Relaxed surfaces of SF8 (P-1)

Miller indices refer to the conventional cell with roughly a = 4.7 Å, b = 8.1 Å, c = 12.6 Å, alpha = 103.8°, beta = 96.9°, gamma = 90.3°. A slab's termination, or an adsorbate's site, needn't be the most stable one. Unless it was free, the lattice is the bulk crystal's, which may come from another functional.

A (001) slab (32 F and 4 S atoms), relaxed in r2SCAN+rVV10:
36
Lattice="4.7223 0 0 -0.0419 8.1447 0 0 0 23.2882" pbc="T T F"
F 0.619 0.266 6.822
F 3.422 1.388 6.81
F 0.629 2.488 6.845
F 2.995 4.319 6.818
F 1.067 5.422 6.819
F 2.987 6.54 6.79
S 4.694 1.371 7.737
S 2.357 5.439 7.719
F 4.034 0.256 8.626
F 1.728 4.336 8.65
F 3.649 5.454 8.619
F 1.719 6.559 8.62
F 1.243 1.357 8.663
F 4.047 2.478 8.651
F 0.693 7.505 10.899
F 3.021 1.649 10.977
F 0.67 3.717 11.036
F 3.02 5.592 11.137
F 0.102 7.694 12.152
F 2.495 1.424 12.253
F 0.143 3.492 12.311
F 2.43 5.781 12.389
F 1.437 0.805 14.638
F 3.84 2.663 14.637
F 1.922 3.785 14.625
F 3.853 4.885 14.662
F 1.404 6.727 14.668
F 4.195 7.832 14.669
S 3.192 3.77 15.551
S 0.766 7.847 15.569
F 2.535 2.653 16.444
F 0.17 0.822 16.471
F 4.465 3.753 16.478
F 2.545 4.875 16.466
F 0.135 6.746 16.498
F 2.056 7.863 16.469

A (001) slab (32 F and 4 S atoms), relaxed in r2SCAN+rVV10 with the first 16 atoms held:
36
Lattice="4.7223 0 0 -0.0419 8.1447 0 0 0 24.7047" pbc="T T F"
S 3.197 3.784 10.188
S 0.768 7.86 10.208
F 0.145 0.818 11.113
F 2.563 2.654 11.082
F 4.469 3.798 11.116
F 2.523 4.877 11.099
F 0.165 6.741 11.136
F 2.059 7.906 11.106
F 1.504 1.32 13.592
F 4.27 2.376 13.598
F 1.441 3.541 13.569
F 3.806 5.405 13.606
F 1.86 6.484 13.588
F 3.765 7.628 13.622
S 0.839 2.422 14.496
S 3.132 6.498 14.517
F 0.696 0.633 6.369
F 3.681 6.368 6.799
F 2.801 7.454 6.815
F 4.709 1.712 6.901
F 1.418 0.833 9.281
F 3.867 2.69 9.277
F 1.924 3.769 9.261
F 3.831 4.911 9.294
F 1.429 6.755 9.304
F 4.201 7.82 9.308
F 0.231 1.305 15.423
F 2.128 2.462 15.397
F 0.177 3.527 15.4
F 2.498 5.371 15.411
F 4.405 6.513 15.444
F 2.462 7.592 15.428
F 1.662 0.425 17.804
F 3.527 2.828 17.89
F 2.648 3.914 17.905
F 0.952 1.504 18.336

A (010) slab (64 F and 8 S atoms), relaxed in r2SCAN+rVV10:
72
Lattice="4.7223 0 0 1.516 12.4884 0 0 0 28.3276" pbc="T T F"
F 4.421 12.429 6.661
F 0.607 4.556 7.114
F 3.1 10.681 7.052
F 3.982 2.806 7.386
F 0.947 0.233 7.676
S 3.728 11.823 7.936
F 3.361 4.816 8.119
F 2.186 8.439 8.215
F 4.994 10.924 8.198
S 4.611 3.887 8.341
F 1.14 2.96 8.57
F 1.685 7.187 8.589
F 2.838 0.478 8.819
F 3.037 11.213 9.211
F 5.239 4.97 9.299
F 3.895 3.214 9.571
F 4.536 8.858 9.92
F 4.07 7.6 10.313
F 0.533 0.928 10.685
F 5.477 11.637 11.04
F 2.919 5.39 11.103
F 1.647 3.604 11.475
F 2.178 9.32 11.579
F 3.315 1.156 11.749
F 1.68 8.037 11.824
S 4.596 0.263 11.949
F 0.98 5.613 12.17
F 2.671 11.859 12.151
S 2.27 4.732 12.377
F 3.558 3.852 12.584
F 0.505 1.378 12.863
F 4.475 9.649 13.242
F 5.455 12.086 13.217
F 2.895 5.86 13.278
F 4.024 8.344 13.453
F 1.617 4.073 13.647
F 2.98 1.804 14.681
F 2.089 10.021 14.875
F 1.702 0.017 15.049
F 5.38 6.279 15.111
F 1.637 8.716 15.085
F 4.092 4.499 15.464
F 1.039 2.024 15.743
S 2.327 1.145 15.951
F 3.616 0.264 16.157
F 3.442 6.506 16.177
S 4.723 5.614 16.378
F 4.432 10.328 16.504
F 1.281 4.721 16.579
F 3.935 9.045 16.748
F 2.95 2.273 16.853
F 1.677 0.486 17.225
F 5.358 6.728 17.288
F 4.064 4.949 17.642
F 2.043 10.765 18.014
F 1.577 9.508 18.407
F 0.702 2.663 18.756
F 4.08 0.907 19.029
F 3.075 7.153 19.116
F 1.758 5.398 19.509
F 4.427 11.178 19.738
F 3.457 2.917 19.758
S 4.708 1.99 19.987
F 1.118 7.441 20.13
F 3.927 9.927 20.112
F 1.235 1.061 20.208
S 2.384 6.542 20.391
F 3.65 5.644 20.652
F 0.614 3.071 20.942
F 3.99 1.32 21.214
F 3.012 7.684 21.275
F 1.691 5.937 21.667

A (02-1) slab (96 F and 12 S atoms), relaxed in r2SCAN+rVV10:
108
Lattice="4.7223 0 0 -1.6485 24.3376 0 0 0 25.8471" pbc="T T F"
F -0.887 22.125 6.793
F 2.5 20.347 6.918
F -0.25 10.079 7.386
F 3.181 8.27 7.496
F 3.159 2.185 7.928
F 1.884 22.267 7.855
F 1.809 0.421 7.994
S 3.145 21.331 7.962
F -0.321 20.392 8.072
S 3.807 9.255 8.549
F 2.526 10.164 8.463
F 0.829 12.654 8.54
F 2.151 14.44 8.508
F 0.369 8.347 8.638
F 4.021 4.555 8.701
F -0.216 5.866 8.686
F 0.833 16.976 8.809
F 1.384 18.261 8.805
F 1.204 2.322 8.984
F -0.938 22.317 9.01
S 2.452 1.369 9.073
F 2.456 20.537 9.136
F 3.703 0.418 9.167
F 0.164 14.543 9.512
F -0.291 10.241 9.605
S 1.43 13.613 9.632
F 3.147 8.428 9.715
F 2.693 12.682 9.76
F 3.096 2.32 10.148
F 1.747 0.547 10.215
F 2.123 6.075 10.35
F 3.239 16.904 10.512
F -1.024 18.223 10.536
F 1.658 4.774 10.552
F 2.028 14.577 10.725
F 0.71 12.781 10.759
F 1.465 22.447 10.931
F 0.176 20.631 11.02
F 2.1 10.345 11.527
F 0.815 8.527 11.556
F -0.243 6.247 12.019
F -0.477 22.514 12.011
F 4.202 0.64 12.102
F 0.765 2.459 12.072
F 1.333 18.215 12.075
S 0.805 21.605 12.084
F 4.043 4.926 12.151
F 0.869 16.903 12.196
F 2.088 20.693 12.154
F 0.124 10.399 12.544
F -0.323 14.669 12.605
S 1.405 9.491 12.652
F 3.114 12.856 12.698
F 2.686 8.583 12.756
F 3.51 2.513 13.091
F 1.433 22.577 13.149
S 0.069 1.605 13.195
F 0.149 20.765 13.242
F 1.35 0.697 13.303
F 2.154 6.17 13.696
F 1.995 10.456 13.745
F 2.46 14.74 13.693
F -1.043 18.531 13.651
F 1.717 4.849 13.828
F 0.71 8.637 13.775
F 0.302 12.92 13.836
S 3.743 13.829 13.763
F 3.215 17.218 13.772
F 4.097 0.751 14.32
F 0.659 2.569 14.291
F -0.35 14.802 14.827
F 3.083 12.987 14.916
F 2.52 20.857 15.122
F -0.885 22.653 15.088
F -0.184 6.322 15.296
F 0.85 17.21 15.311
F 1.309 18.53 15.335
F 4.073 5.021 15.497
F -0.273 10.549 15.632
F 3.1 8.776 15.699
F 3.049 2.668 16.132
F 1.855 22.751 16.087
F 1.765 0.854 16.242
S 3.118 21.821 16.215
F -0.339 20.891 16.335
F 2.494 10.678 16.68
F 2.092 14.896 16.711
S 3.744 9.727 16.774
F 0.764 13.117 16.837
F 0.27 8.774 16.863
F 3.164 17.173 17.042
F -1.008 18.458 17.038
F 2.176 6.541 17.146
F 1.105 2.749 17.209
F 1.69 5.23 17.161
S 2.39 1.841 17.298
F 2.397 20.993 17.339
F -1.003 22.78 17.307
F 3.67 0.932 17.384
F 0.147 15.041 17.775
F 3.037 8.911 17.919
F -0.335 10.675 17.853
S 1.403 14.103 17.885
F 2.664 13.166 17.992
F 3.015 2.825 18.351
F 1.724 1.017 18.461
F 2.048 15.086 18.929
F 0.713 13.308 19.054

A (01-1) slab (64 F and 8 S atoms), relaxed in r2SCAN+rVV10 with the first 33 atoms held:
72
Lattice="4.7223 0 0 1.5578 13.1669 0 0 0 28.4422" pbc="T T F"
F 2.988 2.175 11.271
F 3.979 4.649 11.258
F 3.31 8.657 11.359
F 3.617 0.068 11.626
F 4.579 5.871 11.576
S 2.326 0.912 11.934
F 4.577 10.338 12.09
F 1.032 1.756 12.245
F 5.206 8.231 12.44
F 3.219 12.816 12.596
S 3.913 9.075 12.752
F 1.66 4.116 13.11
F 2.622 9.919 13.06
F 2.928 1.33 13.327
F 2.26 5.337 13.427
F 3.25 7.811 13.414
F 4.515 9.491 14.144
F 5.637 12.127 14.298
F 4.015 3.282 14.793
F 0.662 0.608 15.034
F 0.846 7.084 15.111
F 2.82 11.649 15.338
F 4.535 4.372 15.497
S 1.548 12.509 15.688
F 2.158 8.729 15.845
F 3.443 0.202 16.036
F 2.753 6.604 16.147
F 5.597 11.244 16.338
S 1.484 7.464 16.496
F 1.661 2.435 16.687
F 4.934 8.324 16.846
F 0.812 6.199 17.15
F 2.186 12.889 17.073
F 4.075 1.989 6.732
F 0.729 3.632 7.331
F 5.625 10.176 7.576
F 1.276 1.516 7.75
S 4.761 2.432 8.076
F 4.044 6.094 8.094
F 2.253 11.825 8.221
F 3.522 3.347 8.408
F 4.54 7.314 8.562
F 2.81 9.707 8.622
F 4.072 1.229 8.822
S 1.561 10.608 8.937
F 5.03 11.507 9.257
F 0.721 2.878 9.423
F 1.717 5.374 9.623
F 5.593 9.388 9.657
F 2.158 6.579 10.176
F 2.212 11.041 10.304
F 1.723 0.496 10.541
F 2.14 3.641 17.205
F 2.118 7.847 17.885
F 3.261 10.511 18.116
F 3.946 1.748 18.331
F 4.469 2.96 18.789
F 4.577 12.179 18.788
F 3.231 5.541 19.014
F 5.151 10.064 19.197
S 3.886 10.953 19.492
F 4.563 7.225 19.606
F 2.619 11.842 19.785
F 5.178 5.122 20.004
F 1.601 1.251 20.113
F 3.19 9.731 20.198
F 2.082 2.532 20.396
S 3.917 6.001 20.353
F 2.659 6.879 20.699
F 4.512 11.39 20.866
F 3.271 4.777 21.103
F 4.605 6.455 21.692

A (1-11) slab (96 F and 12 S atoms), relaxed in r2SCAN+rVV10 with the first 36 atoms held:
108
Lattice="9.3937 0 0 3.6812 12.7375 0 0 0 24.4833" pbc="T T F"
F 2.032 4.887 10.696
F 2.171 3.51 10.895
F 6.581 7.399 10.921
F 11.221 7.462 10.89
F 8.902 11.952 10.908
F 4.188 11.948 10.951
F 6.482 0.974 11.442
F 3.134 9.185 11.42
F 1.816 0.934 11.478
F 7.838 9.16 11.452
F 5.284 3.331 11.716
F 4.831 4.652 11.784
F 3.78 7.106 11.894
F 10.843 11.652 11.948
F 8.521 7.101 11.966
F 6.141 11.594 11.952
S 7.227 7.946 12.247
S 2.509 7.979 12.213
S 9.547 12.498 12.236
S 4.871 12.466 12.271
F 4.572 0.606 12.518
F 5.931 8.793 12.535
F 10.633 8.85 12.531
F 9.313 0.601 12.59
F 8.262 3.056 12.699
F 7.809 4.377 12.768
F 6.611 6.734 13.042
F 11.277 6.773 13.005
F 8.936 11.285 13.031
F 4.246 11.259 13.064
F 3.192 8.497 13.532
F 1.871 0.245 13.593
F 6.512 0.308 13.562
F 1.529 4.197 13.588
F 7.872 8.493 13.575
F 1.668 2.821 13.787
F 4.136 8.678 6.95
F 2.904 0.454 6.969
F 7.546 0.56 6.984
F 8.755 8.746 6.965
F 8.07 4.732 7.115
F 7.519 6.014 7.182
F 4.168 2.214 7.475
F 8.92 2.223 7.532
F 5.494 10.354 7.489
F 10.08 10.461 7.459
F 1.63 4.393 7.93
F 10.899 5.786 7.937
F 10.75 8.382 7.883
F 0.095 0.119 7.975
F 4.838 0.165 8.03
F 6.058 8.257 7.991
S 3.545 1.023 8.289
S 8.25 1.03 8.309
S 4.813 9.177 8.278
S 9.488 9.246 8.262
F 2.249 1.877 8.549
F 7.013 1.942 8.646
F 3.567 10.092 8.574
F 8.228 10.106 8.646
F 5.8 4.351 9.023
F 5.079 5.549 9.001
F 4.129 7.995 9.066
F 8.901 8.024 9.064
F 6.601 12.564 9.102
F 11.267 12.571 9.087
F 8.954 1.501 9.638
F 4.181 1.591 9.611
F 5.489 9.677 9.608
F 10.222 9.748 9.561
F 8.582 5.416 9.835
F 8.705 4.029 9.945
F 4.388 3.679 14.538
F 4.511 2.291 14.648
F 4.139 6.207 14.845
F 8.912 6.116 14.873
F 6.552 10.696 14.922
F 11.285 10.768 14.875
F 5.507 7.874 15.396
F 10.173 7.88 15.381
F 7.873 12.421 15.419
F 12.645 12.45 15.418
F 8.014 2.158 15.482
F 7.293 3.356 15.46
F 6.08 5.765 15.837
F 8.546 10.338 15.837
F 10.844 5.83 15.934
F 3.813 10.353 15.91
S 4.842 6.678 16.175
S 9.548 6.684 16.194
S 7.286 11.199 16.221
S 11.961 11.268 16.205
F 2.194 1.921 16.546
F 8.255 7.543 16.454
F 3.604 7.588 16.509
F 10.716 12.187 16.493
F 2.069 3.314 16.554
F 6.024 12.063 16.6
F 4.172 5.484 16.952
F 8.924 5.493 17.008
F 6.694 9.983 17.025
F 11.28 10.091 16.995
F 5.574 1.693 17.301
F 5.023 2.976 17.369
F 5.547 7.147 17.499
F 10.189 7.253 17.515
F 8.019 11.699 17.519
F 12.638 11.766 17.534

A (11-1) slab (96 F and 12 S atoms), relaxed in r2SCAN+rVV10 with the first 38 atoms held:
108
Lattice="9.4357 0 0 -4.2116 12.1862 0 0 0 25.4709" pbc="T T F"
F 0.49 6.083 10.562
F -2.418 7.358 10.855
F -1.388 11.577 11.101
F 3.351 11.63 11.089
F 4.629 9.809 11.223
F -0.104 9.766 11.302
F 6.947 6.144 11.545
F 5.205 3.828 11.962
F 0.448 3.854 12.033
F 4.203 7.361 11.957
F 1.722 2.031 12.168
F 6.485 2.021 12.163
F 0.552 11.705 12.181
F 5.3 11.717 12.153
S -0.732 10.803 12.304
S 4.013 10.819 12.263
F -2.018 9.9 12.424
F 2.725 9.921 12.371
F 3.741 6.162 12.507
F 7.14 3.96 13.047
F 1.381 7.698 12.963
F 2.397 3.939 13.1
S 1.11 3.041 13.208
S 5.855 3.057 13.167
F -0.177 2.143 13.318
F 4.571 2.155 13.29
F -1.362 11.839 13.308
F 3.4 11.829 13.303
F 4.675 10.006 13.438
F 0.919 6.499 13.514
F -0.082 10.032 13.509
F -1.824 7.716 13.926
F 0.494 4.051 14.248
F 5.226 4.094 14.169
F 1.772 2.23 14.382
F 6.51 2.283 14.37
F -1.895 6.502 14.616
F 4.633 7.777 14.909
F 0.087 6.99 6.967
F 0.98 11.119 7.004
F -3.685 11.214 6.982
F -2.372 9.421 7.109
F 2.273 9.32 7.216
F -0.022 5.733 7.569
F 7.507 3.322 7.86
F 2.785 3.447 7.94
F 4.094 1.652 8.043
F 6.709 6.959 7.972
F 8.839 1.558 8.075
F -1.752 11.325 8.078
F 2.934 11.271 8.059
F 5.141 9.478 8.232
S -3.023 10.403 8.155
S 1.654 10.368 8.212
F 0.373 9.466 8.365
F 6.326 5.768 8.592
F 0.024 3.527 8.912
F 4.746 3.56 8.986
F 3.93 7.313 9.047
S 3.474 2.641 9.099
S 8.199 2.595 9.07
F 2.204 1.719 9.219
F 6.94 1.666 9.235
F -3.67 11.385 9.2
F 1.034 11.419 9.208
F -2.364 9.586 9.329
F 2.322 9.617 9.42
F 3.343 6.127 9.498
F 0.559 7.319 9.912
F 7.563 3.637 10.063
F 2.854 3.633 10.155
F 4.162 1.831 10.261
F -0.542 1.861 10.277
F -3.771 11.999 15.194
F 0.96 12.029 15.21
F 2.269 10.227 15.316
F -2.441 10.224 15.407
F 4.564 6.541 15.559
F 1.78 7.733 15.973
F 2.8 4.244 16.051
F 7.487 4.274 16.142
F 2.394 0.008 16.236
F 4.088 2.441 16.263
F -0.643 2.475 16.271
F 2.919 12.141 16.252
F 1.193 6.547 16.424
S 1.648 11.219 16.372
S -3.076 11.265 16.401
F 0.377 10.3 16.484
F 5.099 10.333 16.559
F -1.204 8.092 16.878
F 4.75 4.395 17.106
F -0.018 4.382 17.239
S 3.468 3.492 17.259
S 8.146 3.457 17.316
F 5.24 0.021 17.428
F 0.495 0.116 17.396
F 6.875 2.535 17.393
F 2.189 2.589 17.412
F -1.587 6.901 17.499
F 2.338 10.413 17.531
F -2.385 10.538 17.611
F 5.144 8.127 17.902
F 2.85 4.54 18.255
F 7.495 4.439 18.362
F -0.628 2.646 18.489
F 4.142 2.741 18.466
F 5.035 6.87 18.504

A (1-10) slab (96 F and 12 S atoms), relaxed in r2SCAN+rVV10 with the first 40 atoms held:
108
Lattice="9.3937 0 0 -3.3596 12.1232 0 0 0 25.5457" pbc="T T F"
F 1.883 9.164 10.511
F 6.611 9.138 10.558
F 1.816 3.144 10.941
F 6.482 3.17 10.894
F 0.507 1.343 10.996
F 5.22 1.332 10.955
F -1.584 6.818 11.056
F -1.132 5.545 11.416
F 1.529 6.912 11.89
F 7.162 1.382 12.036
S 5.866 2.277 12.036
F 4.572 3.167 12.031
F 2.46 1.329 12.058
S 1.19 2.257 12.079
F -0.081 3.186 12.101
F 5.487 11 12.328
F -0.46 9.148 12.43
F 4.181 9.198 12.38
F 0.798 10.986 12.367
F 1.668 5.672 12.521
F 4.384 6.697 13.025
F 6.512 3.221 13.116
F 0.565 1.369 13.218
F 5.254 1.383 13.179
F 1.871 3.171 13.166
F 6.133 9.183 13.445
F 1.48 9.202 13.515
S 0.186 10.093 13.509
S 4.862 10.113 13.467
F -1.11 10.987 13.51
F 3.592 11.04 13.488
F 4.523 5.458 13.655
F 7.184 6.824 14.13
F 7.636 5.551 14.49
F 5.545 11.027 14.549
F 4.236 9.225 14.605
F 0.831 11.037 14.591
F -0.43 9.2 14.652
F -0.559 3.231 14.988
F 4.169 3.206 15.035
F 2.843 1.307 6.829
F 7.542 1.371 6.833
F 4.159 3.1 6.762
F -0.53 3.161 6.839
F 7.623 5.988 7.237
F 4.975 5.881 7.51
F 3.618 5.966 7.839
F 0.081 1.322 7.935
F 4.791 1.299 7.905
S 3.522 2.231 7.907
S 8.209 2.259 7.948
F 2.254 3.16 7.912
F 6.944 3.193 7.965
F -1.555 10.823 8.196
F 3.118 10.892 8.187
F 6.515 9.04 8.337
F 1.768 9.128 8.285
F 7.647 6.185 8.622
F 4.197 3.154 8.987
F 1.241 6.663 8.994
F 7.559 1.349 9.058
F 2.888 1.353 9.051
F -0.52 3.148 9.064
F 3.747 9.072 9.304
S 2.499 10.032 9.349
F -0.907 9.043 9.369
S -2.17 9.983 9.375
F 5.961 10.922 9.389
F 1.25 10.985 9.397
F 1.199 5.357 9.492
F 4.882 6.861 10.266
F -1.463 10.928 10.418
F 3.228 10.938 10.408
F 5.233 5.528 10.498
F 0.819 6.841 15.048
F 2.824 1.431 15.138
F 7.515 1.441 15.128
F 1.17 5.508 15.28
F 4.802 1.384 16.149
F 4.853 7.012 16.054
F 0.091 1.448 16.156
S 3.553 2.338 16.197
S 8.221 2.386 16.171
F 2.305 3.297 16.242
F 6.959 3.326 16.177
F 6.572 9.221 16.482
F -1.507 11.02 16.488
F 3.164 11.016 16.494
F 4.811 5.706 16.551
F 1.854 9.215 16.559
F -1.595 6.184 16.923
F -0.463 3.33 17.209
F 7.607 1.546 17.349
F 4.283 3.241 17.26
F 2.934 1.477 17.359
F -0.892 9.177 17.581
F 3.798 9.209 17.634
S -2.157 10.111 17.598
S 2.53 10.138 17.639
F 5.971 11.047 17.611
F 1.261 11.07 17.641
F 2.434 6.403 17.707
F 1.076 6.488 18.035
F -1.572 6.381 18.308
F 6.582 9.209 18.707
F -1.49 10.999 18.712
F 3.209 11.063 18.717
F 1.893 9.269 18.784

A (011) slab (64 F and 8 S atoms), relaxed in r2SCAN+rVV10 with the first 44 atoms held:
72
Lattice="4.7223 0 0 1.4741 16.4689 0 0 0 29.5369" pbc="T T F"
S 4.648 4.839 11.238
F 5.281 6.262 11.464
F 3.895 15.375 11.636
F 3.401 12.374 11.665
F 0.702 1.165 11.906
F 1.195 4.166 11.877
F 4.038 10.278 12.078
S 4.671 11.701 12.305
F 5.309 13.119 12.531
F 3.976 4.911 12.66
F 2.978 7.528 12.795
F 0.102 0.371 12.887
F 1.22 11.028 12.943
F 2.977 2.651 13.641
F 1.022 8.238 13.577
F 3.997 11.771 13.725
F 2.905 14.364 13.894
F 1.711 6.167 14.023
S 2.313 7.608 14.218
F 2.457 1.559 14.342
F 2.915 9.048 14.415
F 5.671 15.077 14.679
F 3.606 6.976 14.858
F 1.64 13.005 15.122
F 0.624 4.025 15.195
S 2.242 14.445 15.318
F 2.844 15.887 15.513
F 1.65 7.69 15.643
F 5.28 10.283 15.811
F 4.826 2.934 15.896
F 3.533 13.816 15.96
F 2.979 5.214 16.65
F 3.334 11.026 16.594
F 1.577 14.526 16.742
F 3.827 0.674 16.876
F 3.968 8.934 17.006
S 4.606 10.352 17.232
F 5.24 11.776 17.459
F 2.379 4.419 17.631
F 1.885 1.419 17.66
F 0.66 6.679 17.901
F 1.154 9.679 17.871
F 3.996 15.792 18.073
S 3.155 0.746 18.299
F 3.1 1.946 6.726
F 1.152 2.734 7.461
F 1.761 0.645 7.932
S 2.408 2.066 8.133
F 3.054 3.487 8.33
F 3.666 1.399 8.807
F 2.061 15.269 9.409
F 1.718 2.18 9.543
F 0.598 4.769 9.816
F 1.574 14.223 10.198
F 3.377 5.514 10.6
F 4.438 16.302 10.742
F 5.345 11.626 10.884
F 4.009 3.421 11.01
F 3.794 2.164 18.527
F 3.932 10.427 18.653
F 4.839 5.752 18.794
F 4.426 0.07 18.937
F 2.981 7.831 19.339
F 2.483 0.816 19.721
F 1.363 3.405 19.994
F 2.494 6.785 20.128
F 4.137 4.186 20.73
F 4.749 2.098 21.207
S 0.673 3.519 21.404
F 1.32 4.94 21.604
F 1.929 2.85 22.076
F 4.703 3.639 22.811

A (01-2) slab (64 F and 8 S atoms), relaxed in r2SCAN+rVV10 with the first 34 atoms held:
72
Lattice="4.7223 0 0 1.5997 17.9847 0 0 0 26.5782" pbc="T T F"
F 1.304 1.825 10.784
F 1.702 7.875 11.107
F 0.704 3.884 11.394
F 3.352 12.732 11.409
F 4.081 1.04 11.524
S 4.755 2.461 11.46
F 2.201 15.291 11.514
F 2.301 8.853 11.905
F 3.485 3.098 12.136
F 5.248 11.894 12.215
F 4.057 6.415 12.29
S 3.955 12.532 12.849
F 4.619 13.955 12.775
F 3.323 17.623 12.753
F 0.67 2.229 12.878
F 3.292 11.107 12.925
F 4.577 7.112 13.384
F 2.664 13.171 13.482
F 5.216 16.782 13.56
F 1.703 4.856 13.658
F 2.988 0.861 14.117
F 0.887 9.738 14.164
S 3.925 17.421 14.192
F 4.557 12.33 14.289
F 3.261 15.997 14.267
F 1.032 0.074 14.827
F 2.224 5.553 14.752
F 2.795 8.87 14.906
F 3.979 3.115 15.137
F 2.199 10.928 15.517
F 5.679 14.661 15.528
F 0.854 8.084 15.648
S 1.526 9.507 15.581
F 4.528 17.22 15.633
F 1.577 5.717 7.218
F 4.066 11.606 7.511
F 3.533 4.907 7.908
F 4.577 12.507 8.447
F 2.904 6.96 8.496
S 2.271 5.524 8.616
F 1.64 4.088 8.732
F 1.759 10.27 8.65
F 5.696 15.741 8.651
F 1.007 6.139 9.328
F 2.853 14.838 9.43
F 2.207 11.142 9.645
F 4.127 8.907 9.783
F 4.119 2.694 10.039
F 2.963 5.336 10.018
F 2.301 16.918 9.997
S 1.592 15.517 10.079
F 5.608 14.111 10.164
F 4.592 9.909 10.638
F 5.051 16.194 10.731
F 4.543 4.169 15.86
F 4.978 10.142 16.261
F 2.82 13.724 16.295
F 1.622 2.033 16.544
F 2.275 15.792 16.921
F 3.303 6.666 17.013
F 2.163 9.274 17.002
F 5.56 12.994 16.999
S 1.558 14.392 16.958
F 2.109 3.106 17.296
F 5.02 15.061 17.62
F 0.535 5.864 17.707
F 4.625 7.916 18.3
S 3.992 6.481 18.417
F 2.165 14.12 18.384
F 3.358 5.046 18.539
F 2.73 7.1 19.122
F 4.685 6.29 19.816

A (012) slab (96 F and 12 S atoms), relaxed in r2SCAN+rVV10 with the first 48 atoms held:
108
Lattice="4.7223 0 0 1.4322 22.7851 0 0 0 27.8959" pbc="T T F"
F 3.827 4.359 11.133
S 2.271 17.247 11.077
F 1.669 15.805 11.268
F 4.825 1.799 11.692
F 1.885 5.284 11.693
F 4.782 9.914 11.697
F 2.936 12.312 11.824
F 3.565 16.805 11.861
F 5.238 20.246 11.91
F 3.793 6.231 12.332
F 1.608 17.7 12.43
S 3.155 4.803 12.487
F 3.292 21.169 12.47
F 2.522 3.371 12.643
F 2.415 11.443 12.788
F 5.304 14.047 12.962
F 5.198 22.119 13.107
F 4.427 4.321 13.28
F 1.389 7.79 13.32
S 4.564 20.687 13.263
F 3.926 19.259 13.418
F 2.481 5.244 13.839
F 4.155 8.685 13.889
F 4.784 13.178 13.925
F 1.462 0.906 14.058
F 2.937 15.576 14.053
F 5.834 20.206 14.056
F 1.328 9.685 14.481
F 4.228 1.797 14.626
F 3.892 21.131 14.617
S 0.726 8.243 14.673
F 4.846 6.803 14.862
F 5.34 17.319 14.874
F 1.399 2.799 15.221
F 2.337 15.068 15.208
S 0.797 1.358 15.41
F 2.017 7.805 15.457
F 3.785 11.256 15.466
F 1.627 22.701 15.601
F 4.784 8.696 16.025
F 1.843 12.181 16.026
F 4.74 16.811 16.03
F 2.09 0.916 16.194
F 3.764 4.357 16.243
F 2.894 19.208 16.157
F 3.751 13.127 16.665
F 0.134 1.811 16.763
S 3.113 11.7 16.82
F 5.339 20.165 6.789
F 3.368 21.071 7.286
F 5.222 13.352 7.442
F 3.319 14.343 8.041
F 5.243 22.058 7.953
S 4.626 20.62 8.115
F 4.009 19.181 8.273
F 1.758 5.209 8.655
F 5.264 15.162 8.734
S 4.561 13.757 8.81
F 3.853 12.355 8.883
F 5.885 20.173 8.947
F 1.428 0.879 8.987
F 2.806 6.055 9.032
F 0.529 7.867 8.971
F 3.914 21.07 9.445
F 4.204 1.795 9.552
F 1.081 13.175 9.583
F 2.934 16.794 9.724
F 2.891 9.278 9.808
F 1.386 2.773 10.15
F 4.846 7.188 10.123
F 3.903 14.159 10.184
S 0.766 1.34 10.339
F 5.702 17.684 10.294
F 1.579 22.69 10.526
F 5.29 10.771 10.717
F 2.873 18.687 10.887
F 2.456 8.618 10.959
F 2.05 0.885 11.127
F 1.826 5.3 16.796
F 2.48 10.267 16.977
F 2.42 18.236 17.042
F 5.293 20.431 17.093
F 3.739 6.244 17.423
S 3.096 4.818 17.593
F 4.386 11.22 17.612
F 1.276 14.732 17.733
F 2.447 3.394 17.761
F 2.962 21.791 17.984
F 4.86 19.628 18.149
F 2.441 12.142 18.173
F 4.054 15.692 18.23
F 4.363 4.333 18.388
F 1.407 7.869 18.47
F 1.242 16.661 18.842
F 2.429 5.277 18.942
F 4.16 8.769 18.969
F 3.159 1.205 19.073
S 5.317 15.242 19.056
F 2.54 21.065 19.1
F 3.946 0.059 19.226
F 4.671 13.824 19.273
F 1.318 9.768 19.625
S 0.701 8.33 19.799
F 1.855 14.789 19.882
F 4.808 6.893 19.977
F 4.634 15.755 20.376
F 1.964 7.887 20.626
F 4.717 8.797 21.124
